Relaxed structures from a DFT study of 3-hexyne adsorbed on 4H-SiC(0001), with one OH on each top Si atom

They can include metastable forms and reference structures, such as a clean host or a free molecule. Learned potentials proposed many of the starting structures, and made any amorphous part.

A slab (C54H34O12Si48), relaxed in r2SCAN+rVV10 with the first 36 atoms held:
148
Lattice="10.6518 0 0 -5.3259 9.2248 0 0 0 35" pbc="T T F"
H 0 0 5
H 5.326 0 5
H 2.663 1.538 5
H 7.989 1.538 5
H 0 3.075 5
H 5.326 3.075 5
H -2.663 4.613 5
H 2.663 4.613 5
H 0 6.15 5
H 5.326 6.15 5
H -2.663 7.688 5
H 2.663 7.688 5
C 0 0 6.098
C 5.326 0 6.098
C 2.663 1.537 6.098
C 7.989 1.537 6.098
C 0 3.075 6.098
C 5.326 3.075 6.098
C -2.663 4.612 6.098
C 2.663 4.612 6.098
C 0 6.15 6.098
C 5.326 6.15 6.098
C -2.663 7.687 6.098
C 2.663 7.687 6.098
Si 3.551 0 6.729
Si 8.877 0 6.729
Si 0.888 1.537 6.729
Si 6.213 1.537 6.729
Si -1.775 3.075 6.729
Si 3.551 3.075 6.729
Si 0.888 4.612 6.729
Si 6.213 4.612 6.729
Si -1.775 6.15 6.729
Si 3.551 6.15 6.729
Si -4.438 7.687 6.729
Si 0.888 7.687 6.729
C 3.551 0.001 8.617
C 8.877 0.001 8.617
C 0.888 1.536 8.617
C 6.214 1.536 8.617
C -1.775 3.076 8.616
C 3.551 3.076 8.617
C 0.888 4.611 8.617
C 6.214 4.611 8.617
C -1.775 6.151 8.617
C 3.551 6.151 8.616
C -4.438 7.686 8.617
C 0.888 7.686 8.617
Si 2.664 1.539 9.246
Si 7.989 1.539 9.246
Si 0 3.073 9.246
Si 5.326 3.073 9.246
Si -2.662 4.614 9.246
Si 2.664 4.614 9.246
Si 0 6.148 9.247
Si 5.326 6.148 9.245
Si -2.662 7.689 9.247
Si 2.663 7.689 9.246
Si -5.325 9.223 9.246
Si 0.001 9.223 9.246
C 2.664 1.542 11.13
C 7.99 1.542 11.129
C 0.001 3.07 11.129
C 5.327 3.07 11.129
C -2.662 4.616 11.128
C 2.664 4.617 11.129
C 0.001 6.146 11.131
C 5.327 6.145 11.128
C -2.662 7.692 11.13
C 2.664 7.691 11.129
C 0.001 9.22 11.129
C 5.327 9.22 11.129
Si 1.776 0.006 11.765
Si 7.102 0.006 11.764
Si 4.44 1.53 11.764
Si 9.765 1.531 11.764
Si 1.776 3.082 11.763
Si 7.102 3.081 11.763
Si -0.887 4.606 11.765
Si 4.439 4.606 11.764
Si -3.55 6.155 11.762
Si 1.776 6.156 11.765
Si -0.886 7.682 11.767
Si 4.44 7.68 11.763
C 1.781 0.016 13.657
C 7.108 0.017 13.653
C 4.446 1.52 13.656
C 9.771 1.521 13.655
C 1.782 3.092 13.653
C 7.107 3.092 13.654
C -0.881 4.596 13.657
C 4.444 4.595 13.656
C -3.545 6.165 13.651
C 1.782 6.167 13.658
C -0.881 7.672 13.662
C 4.446 7.67 13.654
Si 2.677 1.557 14.258
Si 8.002 1.558 14.262
Si 0.014 3.055 14.264
Si 5.339 3.055 14.265
Si -2.65 4.632 14.264
Si 2.676 4.631 14.265
Si 0.013 6.132 14.268
Si 5.34 6.13 14.262
Si -2.652 7.704 14.266
Si 2.677 7.708 14.262
Si -5.313 9.205 14.266
Si 0.014 9.207 14.272
O 2.781 1.646 15.905
O 8.104 1.645 15.912
O 0.125 2.973 15.914
O 5.444 2.985 15.915
O -2.55 4.704 15.913
O 2.774 4.706 15.916
O 0.119 6.051 15.916
O 5.44 6.056 15.912
O -2.557 7.754 15.908
O 2.779 7.795 15.912
O -5.225 9.127 15.917
O 0.17 9.162 15.912
H 1.993 2.047 16.306
H 7.308 2.035 16.309
H -0.675 2.61 16.325
H 4.658 2.595 16.327
H 1.971 5.071 16.321
H 7.309 5.081 16.324
H -0.699 5.735 16.332
H 4.646 5.679 16.322
H -3.37 8.058 16.336
H 1.999 8.22 16.304
H 4.622 8.755 16.312
H -0.607 8.932 16.448
H 1.844 0.372 17.969
H 0.814 7.274 17.987
H 7.18 0.353 18.137
H 3.103 2.522 18.403
C 2.376 0.538 18.912
C 0.713 7.888 18.889
C -0.589 8.537 18.876
C -1.662 9.091 18.87
H 2.83 8.356 18.965
C 1.875 8.884 18.979
C 2.493 2.044 19.17
H 1.505 2.509 19.162
H 1.76 0.08 19.694
H 0.759 7.194 19.734
H 7.138 0.243 19.897
H 2.958 2.235 20.137

A slab (C54H34O12Si48), relaxed in r2SCAN+rVV10 with the first 36 atoms held:
148
Lattice="10.6518 0 0 -5.3259 9.2248 0 0 0 35" pbc="T T F"
H 0 0 5
H 5.326 0 5
H 2.663 1.538 5
H 7.989 1.538 5
H 0 3.075 5
H 5.326 3.075 5
H -2.663 4.613 5
H 2.663 4.613 5
H 0 6.15 5
H 5.326 6.15 5
H -2.663 7.688 5
H 2.663 7.688 5
C 0 0 6.098
C 5.326 0 6.098
C 2.663 1.537 6.098
C 7.989 1.537 6.098
C 0 3.075 6.098
C 5.326 3.075 6.098
C -2.663 4.612 6.098
C 2.663 4.612 6.098
C 0 6.15 6.098
C 5.326 6.15 6.098
C -2.663 7.687 6.098
C 2.663 7.687 6.098
Si 3.551 0 6.729
Si 8.877 0 6.729
Si 0.888 1.537 6.729
Si 6.213 1.537 6.729
Si -1.775 3.075 6.729
Si 3.551 3.075 6.729
Si 0.888 4.612 6.729
Si 6.213 4.612 6.729
Si -1.775 6.15 6.729
Si 3.551 6.15 6.729
Si -4.438 7.687 6.729
Si 0.888 7.687 6.729
C 3.551 0.001 8.617
C 8.877 0.001 8.617
C 0.888 1.536 8.616
C 6.214 1.536 8.617
C -1.775 3.076 8.617
C 3.551 3.076 8.617
C 0.888 4.611 8.617
C 6.214 4.611 8.616
C -1.774 6.151 8.617
C 3.551 6.151 8.617
C -4.438 7.686 8.617
C 0.888 7.686 8.617
Si 2.663 1.539 9.245
Si 7.989 1.539 9.246
Si 0.001 3.073 9.246
Si 5.327 3.074 9.246
Si -2.662 4.614 9.246
Si 2.663 4.614 9.247
Si 0.001 6.148 9.247
Si 5.327 6.148 9.246
Si -2.662 7.689 9.246
Si 2.663 7.689 9.246
Si -5.325 9.223 9.246
Si 0.001 9.223 9.246
C 2.663 1.543 11.128
C 7.99 1.542 11.13
C 0.001 3.071 11.129
C 5.327 3.071 11.129
C -2.662 4.617 11.13
C 2.664 4.618 11.131
C 0.002 6.145 11.13
C 5.327 6.145 11.128
C -2.662 7.692 11.129
C 2.664 7.691 11.129
C 0.001 9.22 11.129
C 5.327 9.22 11.128
Si 1.777 0.007 11.763
Si 7.103 0.005 11.763
Si 4.439 1.532 11.762
Si 9.766 1.531 11.764
Si 1.776 3.082 11.765
Si 7.102 3.081 11.765
Si -0.886 4.606 11.765
Si 4.439 4.606 11.765
Si -3.55 6.156 11.764
Si 1.777 6.157 11.768
Si -0.887 7.68 11.763
Si 4.44 7.68 11.762
C 1.783 0.017 13.654
C 7.108 0.015 13.655
C 4.444 1.523 13.65
C 9.772 1.52 13.656
C 1.782 3.092 13.658
C 7.108 3.091 13.658
C -0.881 4.596 13.657
C 4.444 4.596 13.656
C -3.543 6.166 13.657
C 1.782 6.169 13.663
C -0.882 7.67 13.654
C 4.445 7.669 13.65
Si 2.677 1.557 14.263
Si 8.002 1.554 14.261
Si 0.013 3.055 14.264
Si 5.339 3.055 14.268
Si -2.65 4.631 14.265
Si 2.677 4.633 14.268
Si 0.012 6.132 14.268
Si 5.339 6.13 14.264
Si -2.649 7.707 14.265
Si 2.679 7.71 14.272
Si -5.312 9.202 14.262
Si 0.011 9.207 14.255
O 2.776 1.631 15.914
O 8.125 1.604 15.905
O 0.111 2.978 15.915
O 5.433 2.981 15.915
O -2.541 4.711 15.915
O 2.777 4.706 15.917
O 0.101 6.051 15.918
O 5.446 6.054 15.912
O -2.544 7.789 15.915
O 2.829 7.774 15.916
O -5.214 9.104 15.912
O 0.105 9.147 15.9
H 1.981 2.008 16.322
H -0.7 2.637 16.323
H 4.628 2.626 16.323
H 1.984 5.086 16.326
H 7.306 5.061 16.328
H -0.698 5.664 16.312
H 4.646 5.694 16.327
H -3.345 8.158 16.321
H 4.655 8.668 16.29
H -0.702 8.794 16.308
H 7.301 1.806 16.373
H 2.13 8.231 16.407
H 9.781 0.99 17.987
H 0.29 7.629 18.034
H 8.372 3.076 18.148
H 4.406 0.636 18.249
C 7.971 0.422 18.867
C 9.199 1.202 18.89
C 0.378 8.252 18.931
C 1.62 9.009 18.877
C 8.953 2.712 18.997
H -0.749 3.249 19.015
H -1.767 8.54 19.068
C -0.859 9.146 19.07
H 9.814 0.872 19.734
H 0.423 7.558 19.777
H 8.404 2.949 19.909
H 4.504 0.487 20.001

A slab (C54H34O12Si48), relaxed in r2SCAN+rVV10 with the first 36 atoms held:
148
Lattice="10.6518 0 0 -5.3259 9.2248 0 0 0 35" pbc="T T F"
H 0 0 5
H 5.326 0 5
H 2.663 1.538 5
H 7.989 1.538 5
H 0 3.075 5
H 5.326 3.075 5
H -2.663 4.613 5
H 2.663 4.613 5
H 0 6.15 5
H 5.326 6.15 5
H -2.663 7.688 5
H 2.663 7.688 5
C 0 0 6.098
C 5.326 0 6.098
C 2.663 1.537 6.098
C 7.989 1.537 6.098
C 0 3.075 6.098
C 5.326 3.075 6.098
C -2.663 4.612 6.098
C 2.663 4.612 6.098
C 0 6.15 6.098
C 5.326 6.15 6.098
C -2.663 7.687 6.098
C 2.663 7.687 6.098
Si 3.551 0 6.729
Si 8.877 0 6.729
Si 0.888 1.537 6.729
Si 6.213 1.537 6.729
Si -1.775 3.075 6.729
Si 3.551 3.075 6.729
Si 0.888 4.612 6.729
Si 6.213 4.612 6.729
Si -1.775 6.15 6.729
Si 3.551 6.15 6.729
Si -4.438 7.687 6.729
Si 0.888 7.687 6.729
C 3.551 0.001 8.617
C 8.877 0.001 8.617
C 0.888 1.536 8.617
C 6.214 1.536 8.617
C -1.775 3.076 8.617
C 3.551 3.076 8.617
C 0.888 4.611 8.617
C 6.214 4.611 8.617
C -1.775 6.151 8.617
C 3.551 6.151 8.617
C -4.438 7.686 8.617
C 0.888 7.686 8.616
Si 2.663 1.538 9.246
Si 7.989 1.539 9.246
Si 0 3.073 9.246
Si 5.326 3.073 9.246
Si -2.663 4.614 9.246
Si 2.663 4.614 9.246
Si 0 6.148 9.246
Si 5.327 6.148 9.247
Si -2.663 7.688 9.247
Si 2.663 7.689 9.246
Si -5.325 9.223 9.246
Si 0 9.223 9.246
C 2.663 1.541 11.129
C 7.989 1.542 11.129
C 0.001 3.07 11.129
C 5.326 3.07 11.129
C -2.662 4.617 11.13
C 2.663 4.617 11.129
C 0.001 6.146 11.128
C 5.327 6.145 11.131
C -2.663 7.691 11.131
C 2.663 7.692 11.128
C 0 9.22 11.129
C 5.326 9.221 11.129
Si 1.775 0.006 11.766
Si 7.101 0.006 11.764
Si 4.438 1.53 11.763
Si 9.764 1.531 11.765
Si 1.776 3.081 11.764
Si 7.102 3.082 11.764
Si -0.886 4.606 11.763
Si 4.438 4.605 11.764
Si -3.55 6.155 11.768
Si 1.776 6.156 11.763
Si -0.888 7.681 11.764
Si 4.438 7.681 11.763
C 1.78 0.015 13.66
C 7.106 0.016 13.655
C 4.444 1.518 13.653
C 9.768 1.52 13.657
C 1.782 3.091 13.655
C 7.107 3.092 13.656
C -0.88 4.596 13.653
C 4.443 4.594 13.656
C -3.544 6.164 13.662
C 1.782 6.166 13.655
C -0.882 7.67 13.655
C 4.443 7.671 13.653
Si 2.676 1.556 14.265
Si 7.999 1.557 14.266
Si 0.013 3.054 14.263
Si 5.338 3.053 14.26
Si -2.647 4.629 14.269
Si 2.675 4.631 14.265
Si 0.013 6.13 14.261
Si 5.337 6.131 14.264
Si -2.65 7.704 14.269
Si 2.676 7.707 14.263
Si -5.315 9.204 14.267
Si 0.012 9.204 14.264
O 2.784 1.636 15.914
O 8.096 1.625 15.916
O 0.122 2.961 15.913
O 5.443 2.966 15.908
O -2.474 4.674 15.906
O 2.765 4.713 15.916
O 0.114 6.054 15.912
O 5.416 6.07 15.91
O -2.53 7.78 15.915
O 2.776 7.782 15.914
O -5.222 9.128 15.917
O 0.112 9.129 15.913
H 1.984 2.004 16.322
H 7.308 2.007 16.335
H 4.665 2.549 16.312
H -0.671 2.568 16.312
H 1.962 5.089 16.312
H -0.703 5.712 16.311
H 4.591 5.753 16.31
H -3.338 8.1 16.345
H 1.98 8.159 16.32
H 4.632 8.749 16.319
H -0.685 8.752 16.32
H 7.4 4.82 16.465
H 4.637 4.313 17.943
H -1.069 4.096 18.026
H 8.971 1.664 18.302
H 5.316 6.71 18.424
C -1.542 3.737 18.946
C 7.689 4.043 18.901
C 6.505 4.279 18.877
C 5.087 4.604 18.897
H -0.172 2.066 19.134
C -1.249 2.242 19.119
H 3.749 6.295 19.135
C 4.82 6.088 19.17
H 4.592 3.995 19.661
H -1.081 4.298 19.765
H 8.979 1.871 20.053
H 5.196 6.373 20.154

A slab (C54H34O12Si48), relaxed in r2SCAN+rVV10 with the first 36 atoms held:
148
Lattice="10.6518 0 0 -5.3259 9.2248 0 0 0 35" pbc="T T F"
H 0 0 5
H 5.326 0 5
H 2.663 1.538 5
H 7.989 1.538 5
H 0 3.075 5
H 5.326 3.075 5
H -2.663 4.613 5
H 2.663 4.613 5
H 0 6.15 5
H 5.326 6.15 5
H -2.663 7.688 5
H 2.663 7.688 5
C 0 0 6.098
C 5.326 0 6.098
C 2.663 1.537 6.098
C 7.989 1.537 6.098
C 0 3.075 6.098
C 5.326 3.075 6.098
C -2.663 4.612 6.098
C 2.663 4.612 6.098
C 0 6.15 6.098
C 5.326 6.15 6.098
C -2.663 7.687 6.098
C 2.663 7.687 6.098
Si 3.551 0 6.729
Si 8.877 0 6.729
Si 0.888 1.537 6.729
Si 6.213 1.537 6.729
Si -1.775 3.075 6.729
Si 3.551 3.075 6.729
Si 0.888 4.612 6.729
Si 6.213 4.612 6.729
Si -1.775 6.15 6.729
Si 3.551 6.15 6.729
Si -4.438 7.687 6.729
Si 0.888 7.687 6.729
C 3.551 0.001 8.617
C 8.877 0.001 8.617
C 0.888 1.536 8.617
C 6.214 1.536 8.617
C -1.775 3.076 8.617
C 3.551 3.076 8.617
C 0.888 4.611 8.617
C 6.214 4.611 8.617
C -1.775 6.151 8.617
C 3.551 6.151 8.617
C -4.438 7.686 8.617
C 0.888 7.686 8.617
Si 2.664 1.539 9.246
Si 7.99 1.539 9.246
Si 0.001 3.074 9.247
Si 5.327 3.073 9.246
Si -2.662 4.614 9.246
Si 2.664 4.614 9.246
Si 0 6.148 9.247
Si 5.327 6.148 9.246
Si -2.662 7.689 9.247
Si 2.664 7.689 9.246
Si -5.325 9.223 9.246
Si 0 9.223 9.246
C 2.664 1.542 11.129
C 7.99 1.542 11.129
C 0.001 3.071 11.13
C 5.327 3.07 11.129
C -2.662 4.617 11.13
C 2.665 4.617 11.129
C 0.001 6.146 11.13
C 5.327 6.145 11.129
C -2.662 7.692 11.13
C 2.664 7.692 11.128
C -5.325 9.221 11.129
C 0.001 9.22 11.13
Si 1.777 0.007 11.764
Si 7.102 0.006 11.763
Si 4.439 1.531 11.764
Si 9.765 1.531 11.764
Si 1.777 3.082 11.764
Si 7.102 3.081 11.763
Si -0.886 4.607 11.766
Si 4.44 4.606 11.764
Si -3.55 6.157 11.764
Si 1.777 6.156 11.764
Si -0.886 7.68 11.767
Si 4.44 7.681 11.763
C 1.782 0.018 13.656
C 7.108 0.017 13.654
C 4.445 1.521 13.656
C 9.77 1.521 13.657
C 1.783 3.093 13.656
C 7.108 3.091 13.654
C -0.881 4.596 13.659
C 4.446 4.595 13.656
C -3.545 6.168 13.654
C 1.783 6.167 13.653
C -0.881 7.669 13.661
C 4.446 7.671 13.654
Si 2.677 1.558 14.265
Si 8.001 1.557 14.262
Si 0.014 3.056 14.263
Si 5.34 3.056 14.264
Si -2.652 4.633 14.266
Si 2.677 4.634 14.266
Si 0.015 6.128 14.272
Si 5.339 6.131 14.264
Si -2.65 7.706 14.265
Si 2.677 7.707 14.261
Si -5.313 9.205 14.265
Si 0.014 9.206 14.264
O 2.782 1.635 15.915
O 8.09 1.633 15.915
O 0.121 2.974 15.911
O 5.442 2.977 15.914
O -2.563 4.704 15.91
O 2.782 4.71 15.914
O 0.171 6.064 15.911
O 5.437 6.061 15.913
O -2.556 7.784 15.914
O 2.783 7.798 15.911
O -5.214 9.13 15.915
O 0.122 9.139 15.915
H 1.987 2.012 16.322
H 7.28 2 16.306
H -0.669 2.589 16.322
H 4.639 2.613 16.32
H 1.983 5.079 16.325
H 7.315 5.117 16.323
H 4.643 5.683 16.322
H -3.362 8.142 16.319
H 1.992 8.197 16.306
H 4.642 8.748 16.319
H -0.682 8.795 16.333
H -0.569 5.712 16.431
H 8.605 3.37 17.919
H 0.728 7.398 18.054
H -1.616 8.329 18.302
H 0.247 2.439 18.501
C -1.587 3.532 18.899
C -0.985 4.855 18.915
C -0.455 5.939 18.948
C 0.151 7.261 18.974
H 4.935 0.136 19.062
H 9.582 1.438 19.132
C -0.88 8.387 19.106
C -0.586 2.413 19.205
H 8.246 3.5 19.627
H 0.868 7.317 19.8
H -1.418 8.31 20.052
H -0.177 2.524 20.21
